Relaxed crystal structures

Ca3MgSn2O8 (C2/c), relaxed in r2SCAN:
{"group": "C2/c", "cell": {"a": 10.219, "b": 5.479, "c": 13.178, "beta": 92.61}, "sites": [["Ca", "4e", 0, 0.1067, 0.25], ["Ca", "8f", 0.1406, 0.4396, 0.9256], ["Mg", "4a", 0, 0, 0], ["Sn", "8f", 0.1764, 0.4368, 0.6555], ["O", "8f", 0.035, 0.1974, 0.6356], ["O", "8f", 0.0494, 0.3166, 0.0862], ["O", "8f", 0.1929, 0.0043, 0.4472], ["O", "8f", 0.1983, 0.3436, 0.2782]]}

Ca3MgGe2O8 (P21/c), relaxed in r2SCAN:
{"group": "P2_1/c", "cell": {"a": 9.531, "b": 5.421, "c": 13.686, "beta": 95.67}, "sites": [["Ca", "4e", 0.0889, 0.2152, 0.4273], ["Ca", "4e", 0.2005, 0.6845, 0.2592], ["Ca", "4e", 0.4265, 0.2184, 0.135], ["Mg", "4e", 0.2542, 0.7357, 0.5142], ["Ge", "4e", 0.0853, 0.2189, 0.1474], ["Ge", "4e", 0.4014, 0.2185, 0.3876], ["O", "4e", 0.0711, 0.6464, 0.4264], ["O", "4e", 0.052, 0.1852, 0.7641], ["O", "4e", 0.1373, 0.0083, 0.587], ["O", "4e", 0.213, 0.5103, 0.6427], ["O", "4e", 0.3316, 0.0992, 0.9769], ["O", "4e", 0.2915, 0.5455, 0.8799], ["O", "4e", 0.3988, 0.0847, 0.7841], ["O", "4e", 0.426, 0.6228, 0.0847]]}

Sr3CaSi2O8 (C2/c), relaxed in r2SCAN:
{"group": "C2/c", "cell": {"a": 9.925, "b": 5.579, "c": 14.129, "beta": 91.83}, "sites": [["Sr", "4e", 0, 0.0779, 0.25], ["Sr", "8f", 0.1763, 0.4815, 0.5919], ["Ca", "4a", 0, 0, 0], ["Si", "8f", 0.1537, 0.4768, 0.8614], ["O", "8f", 0.0834, 0.2138, 0.8727], ["O", "8f", 0.0633, 0.3287, 0.4203], ["O", "8f", 0.1661, 0.4216, 0.2555], ["O", "8f", 0.199, 0.0303, 0.0819]]}

Ba3MgSi2O8 (C2/c), relaxed in r2SCAN:
{"group": "C2/c", "cell": {"a": 9.724, "b": 5.627, "c": 14.576, "beta": 90.29}, "sites": [["Ba", "4e", 0, 0.0254, 0.25], ["Ba", "8f", 0.1679, 0.4964, 0.5882], ["Mg", "4a", 0, 0, 0], ["Si", "8f", 0.166, 0.5023, 0.8701], ["O", "8f", 0.0868, 0.2586, 0.9037], ["O", "8f", 0.0861, 0.2705, 0.4186], ["O", "8f", 0.168, 0.4564, 0.2612], ["O", "8f", 0.1766, 0.0074, 0.0868]]}

Ba3MgSi2O8 (P-3), relaxed in r2SCAN:
{"group": "P-3", "cell": {"a": 9.727, "c": 7.284}, "sites": [["Ba", "1b", 0, 0, 0.5], ["Ba", "2d", "1/3", "2/3", 0.5084], ["Ba", "6g", 0.3341, 0.002, 0.819], ["Mg", "1a", 0, 0, 0], ["Mg", "2d", "1/3", "2/3", 0.0179], ["Si", "6g", 0.3379, 0.0093, 0.2573], ["O", "6g", 0.3571, 0.0513, 0.4725], ["O", "6g", 0.1746, 0.9987, 0.1756], ["O", "6g", 0.3344, 0.8437, 0.201], ["O", "6g", 0.4903, 0.1558, 0.1486]]}
